Relaxed structures from a DFT study of the reaction O-H* + (O)2AlMe* → (O)3Al* + CH4 (later ligand exchange; following O-H* + AlMe3 → O-AlMe2* + CH4 and then O-H* + O-AlMe2* → (O)2AlMe* + CH4; the grafted Al is bonded to two O and one OH of the surface) on amorphous SiO2 with 4.1 OH per nm²

They can include metastable forms and reference structures, such as a clean host or a free molecule. Learned potentials proposed many of the starting structures, and made any amorphous part.

A slab (AlH9O60Si29), relaxed in r2SCAN+rVV10 with the first 34 atoms held:
99
Lattice="12.0481 0 0 -0.1842 12.0409 0 0 0 25" pbc="T T F"
H 6.495 8.504 6
H 1.397 2.37 6.221
H 5.891 4.253 6.189
H 11.44 11.547 6.236
O 0.269 11.59 6.618
O 0.771 2.226 6.933
O 8.161 3.645 7.092
H 10.634 4.226 7.212
Si 6.606 3.958 7.436
Si 6.571 8.685 7.449
Si 0.771 0.764 7.654
O 7.192 10.182 7.744
H 2.94 4.14 7.884
Si 9.444 3.98 8.027
O 5.941 2.668 8.148
O 7.549 7.546 8.092
O 5.076 8.57 8.086
O 2.237 0.405 8.21
O 6.488 5.182 8.481
O 9.145 0.083 8.704
O 11.695 0.874 8.784
O 9.067 5.368 8.81
O 3.884 10.753 8.875
O 9.703 2.679 8.951
Si 7.654 6.183 8.968
Si 7.948 10.878 9
Si 3.326 0.06 9.346
Si 10.2 1.178 9.301
Si 4.285 9.267 9.312
O 8.806 9.659 9.647
O 2.968 8.441 9.835
O 6.863 11.426 10.101
O 5.329 9.28 10.562
O 2.308 11.819 10.685
Si 3.021 4.292 9.333
O 3.015 5.885 9.49
O 4.474 1.167 9.668
Si 5.37 2.519 9.669
O 4.394 3.753 9.987
O 1.83 3.548 10.149
O 7.313 6.387 10.54
Si 2.844 7.027 10.59
O 6.54 2.666 10.805
O 10.396 1.085 10.894
Si 9.188 9.46 11.215
O 1.402 6.78 11.29
O 11.753 3.273 11.55
O 10.704 9.897 11.49
O 4.109 7.069 11.616
O 9.104 3.209 11.747
Si 1.319 3.28 11.664
O 8.987 7.943 11.685
Si 7.134 11.528 11.713
O 8.049 0.897 11.897
Si 10.489 2.349 11.899
Si 7.669 2.453 11.947
Si 4.963 8.427 11.927
Si 7.64 7.084 11.954
Si 1.989 0.241 12.139
O 8.184 10.374 12.104
O 1.92 1.873 12.237
O 0.33 11.689 12.311
O 6.418 8.033 12.451
O 1.713 4.538 12.631
Si 1.163 6.074 12.739
Si 11.501 10.432 12.783
O 5.933 11.536 12.817
O 4.065 9.314 12.928
O 7.881 6.124 13.224
O 11.676 6.093 13.277
O 2.696 11.576 13.29
O 10.742 1.781 13.392
O 0.304 9.189 13.356
O 7.272 2.726 13.498
O 1.984 7.061 13.743
O 10.499 11.072 13.889
Si 3.364 10.283 14.018
Si 10.403 0.547 14.39
Si 1.186 8.319 14.417
Si 5.93 11.508 14.477
O 8.794 0.611 14.574
Si 8.107 6.767 14.74
O 9.666 7.305 14.678
Si 7.716 1.825 14.799
Si 11.06 6.487 14.757
O 2.312 9.395 14.91
H 7.964 10.81 14.917
H 7.084 8.821 15.027
O 7.066 10.464 15
O 4.515 10.911 14.966
O 6.381 0.944 15.131
O 7.063 7.862 15.21
O 0.12 7.544 15.403
O 10.73 5.06 15.511
Al 9.167 4.361 15.738
O 11.246 0.744 15.754
O 8.484 2.805 15.829
O 7.983 5.542 15.766
H 11.583 1.615 15.965

A slab (AlH9O60Si29), relaxed in r2SCAN+rVV10 with the first 34 atoms held:
99
Lattice="12.0481 0 0 -0.1842 12.0409 0 0 0 25" pbc="T T F"
H 6.495 8.504 6
H 1.397 2.37 6.221
H 5.891 4.253 6.189
H 11.44 11.547 6.236
O 0.269 11.59 6.618
O 0.771 2.226 6.933
O 8.161 3.645 7.092
H 10.634 4.226 7.212
Si 6.606 3.958 7.436
Si 6.571 8.685 7.449
Si 0.771 0.764 7.654
O 7.192 10.182 7.744
H 2.94 4.14 7.884
Si 9.444 3.98 8.027
O 5.941 2.668 8.148
O 7.549 7.546 8.092
O 5.076 8.57 8.086
O 2.237 0.405 8.21
O 6.488 5.182 8.481
O 9.145 0.083 8.704
O 11.695 0.874 8.784
O 9.067 5.368 8.81
O 3.884 10.753 8.875
O 9.703 2.679 8.951
Si 7.654 6.183 8.968
Si 7.948 10.878 9
Si 3.326 0.06 9.346
Si 10.2 1.178 9.301
Si 4.285 9.267 9.312
O 8.806 9.659 9.647
O 2.968 8.441 9.835
O 6.863 11.426 10.101
O 5.329 9.28 10.562
O 2.308 11.819 10.685
Si 3.012 4.29 9.33
O 3.005 5.886 9.481
O 4.475 1.168 9.669
Si 5.368 2.525 9.666
O 4.385 3.755 9.984
O 1.821 3.552 10.144
O 7.299 6.385 10.539
Si 2.83 7.024 10.58
O 6.552 2.708 10.775
O 10.391 1.087 10.895
Si 9.201 9.471 11.212
O 1.391 6.785 11.284
O 11.751 3.28 11.546
O 10.717 9.889 11.5
O 4.096 7.066 11.609
Si 1.315 3.282 11.663
O 8.979 7.95 11.675
Si 7.138 11.527 11.731
O 9.113 3.203 11.785
O 8.012 0.917 11.864
Si 10.501 2.339 11.919
Si 7.656 2.474 11.938
Si 7.651 7.078 11.94
Si 4.937 8.429 11.913
Si 1.992 0.247 12.14
O 8.201 10.378 12.097
O 1.925 1.877 12.228
O 0.34 11.685 12.312
O 6.39 7.994 12.466
O 1.724 4.546 12.622
Si 1.175 6.079 12.738
Si 11.491 10.45 12.8
O 5.994 11.473 12.89
O 4.083 9.305 12.951
O 7.913 6.131 13.22
O 11.695 6.096 13.295
O 2.715 11.583 13.28
O 10.814 1.763 13.393
O 0.291 9.204 13.386
O 7.186 2.78 13.457
O 1.998 7.081 13.728
O 10.49 11.1 13.895
Si 3.386 10.308 14.028
H 6.558 8.112 14.227
Si 10.336 0.571 14.388
Si 1.204 8.336 14.416
O 8.742 0.741 14.454
Si 5.986 11.506 14.568
Si 8.189 6.791 14.71
O 9.721 7.35 14.668
Si 7.648 1.894 14.767
Si 11.101 6.497 14.777
O 2.327 9.411 14.91
O 7.133 7.989 15.001
O 4.524 10.92 14.983
O 6.338 0.997 15.131
H 7.167 9.669 15.263
O 7.141 10.641 15.254
O 0.163 7.547 15.423
O 10.729 5.094 15.538
O 11.088 0.882 15.789
O 8.378 2.894 15.81
Al 9.169 4.393 15.776
O 8.04 5.653 15.819
H 11.079 0.198 16.461

A slab (AlH9O60Si29), relaxed in r2SCAN+rVV10 with the first 34 atoms held:
99
Lattice="12.0481 0 0 -0.1842 12.0409 0 0 0 25" pbc="T T F"
H 6.495 8.504 6
H 1.397 2.37 6.221
H 5.891 4.253 6.189
H 11.44 11.547 6.236
O 0.269 11.59 6.618
O 0.771 2.226 6.933
O 8.161 3.645 7.092
H 10.634 4.226 7.212
Si 6.606 3.958 7.436
Si 6.571 8.685 7.449
Si 0.771 0.764 7.654
O 7.192 10.182 7.744
H 2.94 4.14 7.884
Si 9.444 3.98 8.027
O 5.941 2.668 8.148
O 7.549 7.546 8.092
O 5.076 8.57 8.086
O 2.237 0.405 8.21
O 6.488 5.182 8.481
O 9.145 0.083 8.704
O 11.695 0.874 8.784
O 9.067 5.368 8.81
O 3.884 10.753 8.875
O 9.703 2.679 8.951
Si 7.654 6.183 8.968
Si 7.948 10.878 9
Si 3.326 0.06 9.346
Si 10.2 1.178 9.301
Si 4.285 9.267 9.312
O 8.806 9.659 9.647
O 2.968 8.441 9.835
O 6.863 11.426 10.101
O 5.329 9.28 10.562
O 2.308 11.819 10.685
Si 3.016 4.291 9.333
O 3.014 5.885 9.488
O 4.475 1.166 9.668
Si 5.368 2.52 9.668
O 4.389 3.751 9.987
O 1.824 3.55 10.148
O 7.314 6.391 10.539
Si 2.846 7.026 10.588
O 6.54 2.674 10.8
O 10.397 1.087 10.894
Si 9.186 9.463 11.217
O 1.405 6.783 11.289
O 10.699 9.906 11.497
O 11.752 3.27 11.56
O 4.113 7.067 11.612
Si 1.318 3.281 11.666
O 8.987 7.946 11.688
Si 7.133 11.531 11.712
O 9.103 3.209 11.758
O 8.047 0.9 11.883
Si 10.487 2.346 11.906
Si 7.665 2.455 11.945
Si 4.964 8.425 11.927
Si 7.641 7.084 11.956
Si 1.99 0.245 12.138
O 8.184 10.378 12.107
O 1.926 1.875 12.233
O 0.33 11.695 12.309
O 6.419 8.032 12.456
O 1.717 4.54 12.628
Si 1.168 6.074 12.737
Si 11.507 10.436 12.783
O 5.932 11.537 12.817
O 4.063 9.31 12.927
O 7.884 6.117 13.219
O 11.681 6.103 13.272
O 0.314 9.191 13.345
O 2.695 11.574 13.289
O 10.738 1.772 13.396
O 7.251 2.714 13.493
O 1.991 7.06 13.742
O 10.527 11.071 13.918
Si 3.363 10.281 14.015
Si 10.386 0.551 14.394
Si 1.19 8.317 14.409
O 8.772 0.592 14.537
Si 5.927 11.498 14.477
Si 8.117 6.737 14.742
O 9.669 7.3 14.677
Si 7.704 1.815 14.79
Si 11.066 6.485 14.755
H 7.956 10.759 14.848
O 2.309 9.398 14.912
H 7.068 8.774 15.03
O 7.056 10.439 14.989
O 4.512 10.905 14.967
O 6.375 0.93 15.139
O 7.067 7.82 15.233
O 0.12 7.555 15.399
O 10.753 5.062 15.509
Al 9.21 4.322 15.736
O 11.177 0.894 15.762
O 8.484 2.781 15.817
O 8.017 5.5 15.756
H 11.353 0.186 16.384
